Relaxed structures from a DFT study of IrI2 adsorbed on Ir(111)

They can include metastable forms and reference structures, such as a clean host or a free molecule. Learned potentials proposed many of the starting structures, and made any amorphous part.

A slab (I2Ir97), relaxed in rev-vdW-DF2 with the first 64 atoms held:
99
Lattice="10.9144 0 0 -5.4572 9.4522 0 0 0 27.5" pbc="T T F"
Ir 1.364 0.788 6
Ir 4.093 0.788 6
Ir 6.822 0.788 6
Ir 9.55 0.788 6
Ir 0 3.151 6
Ir 2.729 3.151 6
Ir 5.457 3.151 6
Ir 8.186 3.151 6
Ir -1.364 5.514 6
Ir 1.364 5.514 6
Ir 4.093 5.514 6
Ir 6.822 5.514 6
Ir -2.729 7.877 6
Ir 0 7.877 6
Ir 2.729 7.877 6
Ir 5.457 7.877 6
Ir 0 0 8.228
Ir 2.729 0 8.228
Ir 5.457 0 8.228
Ir 8.186 0 8.228
Ir -1.364 2.363 8.228
Ir 1.364 2.363 8.228
Ir 4.093 2.363 8.228
Ir 6.822 2.363 8.228
Ir -2.729 4.726 8.228
Ir 0 4.726 8.228
Ir 2.729 4.726 8.228
Ir 5.457 4.726 8.228
Ir -4.093 7.089 8.228
Ir -1.364 7.089 8.228
Ir 1.364 7.089 8.228
Ir 4.093 7.089 8.228
Ir 0 1.575 10.456
Ir 2.729 1.575 10.456
Ir 5.457 1.575 10.456
Ir 8.186 1.575 10.456
Ir -1.364 3.938 10.456
Ir 1.364 3.938 10.456
Ir 4.093 3.938 10.456
Ir 6.822 3.938 10.456
Ir -2.729 6.301 10.456
Ir 0 6.301 10.456
Ir 2.729 6.301 10.456
Ir 5.457 6.301 10.456
Ir -4.093 8.665 10.456
Ir -1.364 8.665 10.456
Ir 1.364 8.665 10.456
Ir 4.093 8.665 10.456
Ir 1.364 0.788 12.684
Ir 4.093 0.788 12.684
Ir 6.822 0.788 12.684
Ir 9.55 0.788 12.684
Ir 0 3.151 12.684
Ir 2.729 3.151 12.684
Ir 5.457 3.151 12.684
Ir 8.186 3.151 12.684
Ir -1.364 5.514 12.684
Ir 1.364 5.514 12.684
Ir 4.093 5.514 12.684
Ir 6.822 5.514 12.684
Ir -2.729 7.877 12.684
Ir 0 7.877 12.684
Ir 2.729 7.877 12.684
Ir 5.457 7.877 12.684
Ir 0.004 0 14.895
Ir 2.737 0.003 14.892
Ir 5.472 0.006 14.901
Ir 8.185 0.005 14.897
Ir 1.367 2.361 14.902
Ir 4.108 2.367 14.924
Ir 6.824 2.36 14.903
Ir 9.543 2.363 14.923
Ir -0.008 4.711 14.919
Ir 2.741 4.712 14.921
Ir 5.455 4.712 14.912
Ir 8.193 4.709 14.917
Ir -4.089 7.084 14.892
Ir -1.361 7.083 14.89
Ir 1.367 7.08 14.892
Ir 4.093 7.083 14.894
Ir 0.025 1.549 17.086
Ir 2.726 1.548 17.084
Ir 5.393 1.497 17.142
Ir 8.279 1.49 17.143
Ir 1.373 3.931 17.084
Ir 6.827 4.054 17.07
Ir -2.721 6.324 17.074
Ir 0.015 6.312 17.077
Ir 2.724 6.314 17.081
Ir 5.465 6.326 17.071
Ir 1.375 8.631 17.079
Ir 4.103 8.649 17.08
Ir -4.078 8.658 17.08
Ir -1.352 8.655 17.078
Ir -1.325 3.937 17.167
Ir 4.072 3.943 17.165
Ir 6.841 2.544 18.974
I -1.818 3.721 19.837
I 4.577 3.719 19.833

A slab (I2Ir97), relaxed in rev-vdW-DF2 with the first 64 atoms held:
99
Lattice="10.9144 0 0 -5.4572 9.4522 0 0 0 27.5" pbc="T T F"
Ir 1.364 0.788 6
Ir 4.093 0.788 6
Ir 6.822 0.788 6
Ir 9.55 0.788 6
Ir 0 3.151 6
Ir 2.729 3.151 6
Ir 5.457 3.151 6
Ir 8.186 3.151 6
Ir -1.364 5.514 6
Ir 1.364 5.514 6
Ir 4.093 5.514 6
Ir 6.822 5.514 6
Ir -2.729 7.877 6
Ir 0 7.877 6
Ir 2.729 7.877 6
Ir 5.457 7.877 6
Ir 0 0 8.228
Ir 2.729 0 8.228
Ir 5.457 0 8.228
Ir 8.186 0 8.228
Ir -1.364 2.363 8.228
Ir 1.364 2.363 8.228
Ir 4.093 2.363 8.228
Ir 6.822 2.363 8.228
Ir -2.729 4.726 8.228
Ir 0 4.726 8.228
Ir 2.729 4.726 8.228
Ir 5.457 4.726 8.228
Ir -4.093 7.089 8.228
Ir -1.364 7.089 8.228
Ir 1.364 7.089 8.228
Ir 4.093 7.089 8.228
Ir 0 1.575 10.456
Ir 2.729 1.575 10.456
Ir 5.457 1.575 10.456
Ir 8.186 1.575 10.456
Ir -1.364 3.938 10.456
Ir 1.364 3.938 10.456
Ir 4.093 3.938 10.456
Ir 6.822 3.938 10.456
Ir -2.729 6.301 10.456
Ir 0 6.301 10.456
Ir 2.729 6.301 10.456
Ir 5.457 6.301 10.456
Ir -4.093 8.665 10.456
Ir -1.364 8.665 10.456
Ir 1.364 8.665 10.456
Ir 4.093 8.665 10.456
Ir 1.364 0.788 12.684
Ir 4.093 0.788 12.684
Ir 6.822 0.788 12.684
Ir 9.55 0.788 12.684
Ir 0 3.151 12.684
Ir 2.729 3.151 12.684
Ir 5.457 3.151 12.684
Ir 8.186 3.151 12.684
Ir -1.364 5.514 12.684
Ir 1.364 5.514 12.684
Ir 4.093 5.514 12.684
Ir 6.822 5.514 12.684
Ir -2.729 7.877 12.684
Ir 0 7.877 12.684
Ir 2.729 7.877 12.684
Ir 5.457 7.877 12.684
Ir 5.461 -0.001 14.91
Ir 6.815 2.35 14.918
Ir 1.375 2.368 14.91
Ir 4.107 2.353 14.921
Ir 9.552 2.356 14.89
Ir -2.724 4.716 14.895
Ir 0.01 4.733 14.901
Ir 2.728 4.725 14.906
Ir 5.457 4.716 14.891
Ir -1.347 7.088 14.921
Ir 1.365 7.092 14.909
Ir 4.082 7.073 14.921
Ir 6.823 7.08 14.892
Ir -5.453 9.444 14.886
Ir -2.71 9.443 14.9
Ir 2.723 9.445 14.897
Ir 2.724 1.55 17.08
Ir 0.007 1.562 17.077
Ir 8.225 1.568 17.075
Ir -1.367 3.915 17.072
Ir 1.373 3.88 17.083
Ir 4.114 3.931 17.082
Ir 6.84 3.941 17.082
Ir -2.754 6.269 17.08
Ir 2.794 6.284 17.13
Ir 5.484 6.288 17.08
Ir -4.094 8.653 17.072
Ir 1.456 8.667 17.112
Ir 4.119 8.672 17.072
Ir 5.464 1.594 17.155
Ir -0.042 6.301 17.15
Ir -1.446 8.636 17.152
Ir 0.06 8.226 19.143
I 1.378 5.97 19.481
I 5.45 1.24 19.864

A slab (I2Ir97), relaxed in rev-vdW-DF2 with the first 64 atoms held:
99
Lattice="10.9144 0 0 -5.4572 9.4522 0 0 0 27.5" pbc="T T F"
Ir 1.364 0.788 6
Ir 4.093 0.788 6
Ir 6.822 0.788 6
Ir 9.55 0.788 6
Ir 0 3.151 6
Ir 2.729 3.151 6
Ir 5.457 3.151 6
Ir 8.186 3.151 6
Ir -1.364 5.514 6
Ir 1.364 5.514 6
Ir 4.093 5.514 6
Ir 6.822 5.514 6
Ir -2.729 7.877 6
Ir 0 7.877 6
Ir 2.729 7.877 6
Ir 5.457 7.877 6
Ir 0 0 8.228
Ir 2.729 0 8.228
Ir 5.457 0 8.228
Ir 8.186 0 8.228
Ir -1.364 2.363 8.228
Ir 1.364 2.363 8.228
Ir 4.093 2.363 8.228
Ir 6.822 2.363 8.228
Ir -2.729 4.726 8.228
Ir 0 4.726 8.228
Ir 2.729 4.726 8.228
Ir 5.457 4.726 8.228
Ir -4.093 7.089 8.228
Ir -1.364 7.089 8.228
Ir 1.364 7.089 8.228
Ir 4.093 7.089 8.228
Ir 0 1.575 10.456
Ir 2.729 1.575 10.456
Ir 5.457 1.575 10.456
Ir 8.186 1.575 10.456
Ir -1.364 3.938 10.456
Ir 1.364 3.938 10.456
Ir 4.093 3.938 10.456
Ir 6.822 3.938 10.456
Ir -2.729 6.301 10.456
Ir 0 6.301 10.456
Ir 2.729 6.301 10.456
Ir 5.457 6.301 10.456
Ir -4.093 8.665 10.456
Ir -1.364 8.665 10.456
Ir 1.364 8.665 10.456
Ir 4.093 8.665 10.456
Ir 1.364 0.788 12.684
Ir 4.093 0.788 12.684
Ir 6.822 0.788 12.684
Ir 9.55 0.788 12.684
Ir 0 3.151 12.684
Ir 2.729 3.151 12.684
Ir 5.457 3.151 12.684
Ir 8.186 3.151 12.684
Ir -1.364 5.514 12.684
Ir 1.364 5.514 12.684
Ir 4.093 5.514 12.684
Ir 6.822 5.514 12.684
Ir -2.729 7.877 12.684
Ir 0 7.877 12.684
Ir 2.729 7.877 12.684
Ir 5.457 7.877 12.684
Ir 0.003 -0.001 14.882
Ir 2.738 0.001 14.888
Ir 8.187 0 14.889
Ir -1.363 2.37 14.892
Ir 1.376 2.361 14.888
Ir 4.109 2.367 14.89
Ir 6.83 2.383 14.922
Ir -2.725 4.724 14.926
Ir -0.004 4.729 14.926
Ir 2.732 4.727 14.899
Ir 5.48 4.716 14.922
Ir -4.086 7.08 14.893
Ir -1.364 7.072 14.924
Ir 1.345 7.072 14.923
Ir 4.095 7.084 14.893
Ir 0.009 9.45 14.896
Ir 0.026 1.542 17.071
Ir 8.217 1.542 17.074
Ir 2.754 1.572 17.076
Ir 5.466 1.567 17.077
Ir -1.242 3.805 17.108
Ir 1.425 3.906 17.078
Ir 4.099 3.932 17.083
Ir 2.765 6.297 17.077
Ir 5.449 6.33 17.072
Ir -2.787 6.449 17.111
Ir -4.098 8.689 17.07
Ir -1.349 8.705 17.078
Ir 1.384 8.68 17.072
Ir 4.1 8.661 17.071
Ir 6.838 3.936 17.228
Ir 0.018 6.296 17.223
Ir -1.997 5.134 19.031
I 6.842 3.899 19.935
I 0.061 6.369 19.934

A slab (I2Ir97), relaxed in rev-vdW-DF2 with the first 64 atoms held:
99
Lattice="10.9144 0 0 -5.4572 9.4522 0 0 0 27.5" pbc="T T F"
Ir 1.364 0.788 6
Ir 4.093 0.788 6
Ir 6.822 0.788 6
Ir 9.55 0.788 6
Ir 0 3.151 6
Ir 2.729 3.151 6
Ir 5.457 3.151 6
Ir 8.186 3.151 6
Ir -1.364 5.514 6
Ir 1.364 5.514 6
Ir 4.093 5.514 6
Ir 6.822 5.514 6
Ir -2.729 7.877 6
Ir 0 7.877 6
Ir 2.729 7.877 6
Ir 5.457 7.877 6
Ir 0 0 8.228
Ir 2.729 0 8.228
Ir 5.457 0 8.228
Ir 8.186 0 8.228
Ir -1.364 2.363 8.228
Ir 1.364 2.363 8.228
Ir 4.093 2.363 8.228
Ir 6.822 2.363 8.228
Ir -2.729 4.726 8.228
Ir 0 4.726 8.228
Ir 2.729 4.726 8.228
Ir 5.457 4.726 8.228
Ir -4.093 7.089 8.228
Ir -1.364 7.089 8.228
Ir 1.364 7.089 8.228
Ir 4.093 7.089 8.228
Ir 0 1.575 10.456
Ir 2.729 1.575 10.456
Ir 5.457 1.575 10.456
Ir 8.186 1.575 10.456
Ir -1.364 3.938 10.456
Ir 1.364 3.938 10.456
Ir 4.093 3.938 10.456
Ir 6.822 3.938 10.456
Ir -2.729 6.301 10.456
Ir 0 6.301 10.456
Ir 2.729 6.301 10.456
Ir 5.457 6.301 10.456
Ir -4.093 8.665 10.456
Ir -1.364 8.665 10.456
Ir 1.364 8.665 10.456
Ir 4.093 8.665 10.456
Ir 1.364 0.788 12.684
Ir 4.093 0.788 12.684
Ir 6.822 0.788 12.684
Ir 9.55 0.788 12.684
Ir 0 3.151 12.684
Ir 2.729 3.151 12.684
Ir 5.457 3.151 12.684
Ir 8.186 3.151 12.684
Ir -1.364 5.514 12.684
Ir 1.364 5.514 12.684
Ir 4.093 5.514 12.684
Ir 6.822 5.514 12.684
Ir -2.729 7.877 12.684
Ir 0 7.877 12.684
Ir 2.729 7.877 12.684
Ir 5.457 7.877 12.684
Ir 0.007 0.01 14.919
Ir 8.185 0.002 14.897
Ir -1.352 2.361 14.902
Ir 1.369 2.357 14.911
Ir 4.09 2.353 14.896
Ir 6.818 2.36 14.889
Ir -2.716 4.727 14.906
Ir 0.001 4.72 14.906
Ir 2.715 4.715 14.923
Ir 5.457 4.729 14.887
Ir -4.088 7.105 14.899
Ir -1.364 7.103 14.918
Ir 1.358 7.085 14.893
Ir 4.089 7.086 14.891
Ir -0.01 9.443 14.917
Ir -2.724 9.45 14.912
Ir 2.788 1.629 17.105
Ir 5.483 1.592 17.073
Ir 8.169 1.567 17.072
Ir 4.125 3.936 17.071
Ir 6.819 3.937 17.077
Ir -1.405 3.959 17.081
Ir 1.386 3.978 17.126
Ir -2.741 6.291 17.076
Ir 0.013 6.303 17.081
Ir 2.737 6.306 17.082
Ir 5.455 6.294 17.071
Ir -4.151 8.596 17.141
Ir 4.06 8.642 17.081
Ir 1.389 8.657 17.081
Ir -0.011 1.524 17.155
Ir -1.334 8.646 17.162
Ir 1.728 0.638 19.14
I 0.446 2.904 19.498
I -1.647 8.772 19.874

A slab (I2Ir97), relaxed in rev-vdW-DF2 with the first 64 atoms held:
99
Lattice="10.9144 0 0 -5.4572 9.4522 0 0 0 27.5" pbc="T T F"
Ir 1.364 0.788 6
Ir 4.093 0.788 6
Ir 6.822 0.788 6
Ir 9.55 0.788 6
Ir 0 3.151 6
Ir 2.729 3.151 6
Ir 5.457 3.151 6
Ir 8.186 3.151 6
Ir -1.364 5.514 6
Ir 1.364 5.514 6
Ir 4.093 5.514 6
Ir 6.822 5.514 6
Ir -2.729 7.877 6
Ir 0 7.877 6
Ir 2.729 7.877 6
Ir 5.457 7.877 6
Ir 0 0 8.228
Ir 2.729 0 8.228
Ir 5.457 0 8.228
Ir 8.186 0 8.228
Ir -1.364 2.363 8.228
Ir 1.364 2.363 8.228
Ir 4.093 2.363 8.228
Ir 6.822 2.363 8.228
Ir -2.729 4.726 8.228
Ir 0 4.726 8.228
Ir 2.729 4.726 8.228
Ir 5.457 4.726 8.228
Ir -4.093 7.089 8.228
Ir -1.364 7.089 8.228
Ir 1.364 7.089 8.228
Ir 4.093 7.089 8.228
Ir 0 1.575 10.456
Ir 2.729 1.575 10.456
Ir 5.457 1.575 10.456
Ir 8.186 1.575 10.456
Ir -1.364 3.938 10.456
Ir 1.364 3.938 10.456
Ir 4.093 3.938 10.456
Ir 6.822 3.938 10.456
Ir -2.729 6.301 10.456
Ir 0 6.301 10.456
Ir 2.729 6.301 10.456
Ir 5.457 6.301 10.456
Ir -4.093 8.665 10.456
Ir -1.364 8.665 10.456
Ir 1.364 8.665 10.456
Ir 4.093 8.665 10.456
Ir 1.364 0.788 12.684
Ir 4.093 0.788 12.684
Ir 6.822 0.788 12.684
Ir 9.55 0.788 12.684
Ir 0 3.151 12.684
Ir 2.729 3.151 12.684
Ir 5.457 3.151 12.684
Ir 8.186 3.151 12.684
Ir -1.364 5.514 12.684
Ir 1.364 5.514 12.684
Ir 4.093 5.514 12.684
Ir 6.822 5.514 12.684
Ir -2.729 7.877 12.684
Ir 0 7.877 12.684
Ir 2.729 7.877 12.684
Ir 5.457 7.877 12.684
Ir 0.009 0.004 14.915
Ir 2.732 0.005 14.894
Ir -1.345 2.352 14.923
Ir 1.369 2.361 14.913
Ir 4.091 2.364 14.912
Ir 6.832 2.358 14.898
Ir -2.72 4.719 14.895
Ir 0.012 4.719 14.893
Ir 2.732 4.722 14.913
Ir 5.455 4.721 14.894
Ir -4.093 7.09 14.901
Ir -1.354 7.086 14.895
Ir 1.384 7.078 14.923
Ir 4.095 7.08 14.914
Ir 0.009 9.446 14.898
Ir 2.739 9.446 14.89
Ir 5.51 1.545 17.088
Ir 2.804 1.554 17.123
Ir 8.187 1.564 17.083
Ir -1.366 3.948 17.074
Ir 4.146 3.884 17.12
Ir 6.836 3.932 17.075
Ir 1.324 3.963 17.108
Ir -2.716 6.294 17.078
Ir -0.009 6.298 17.073
Ir 5.495 6.292 17.076
Ir -4.066 8.638 17.076
Ir -1.352 8.655 17.075
Ir 1.376 8.669 17.083
Ir 4.103 8.658 17.076
Ir -0.011 1.554 17.15
Ir 2.741 6.322 17.151
Ir 2.553 3.24 19.169
I 0.696 1.554 19.77
I 3.117 5.685 19.761
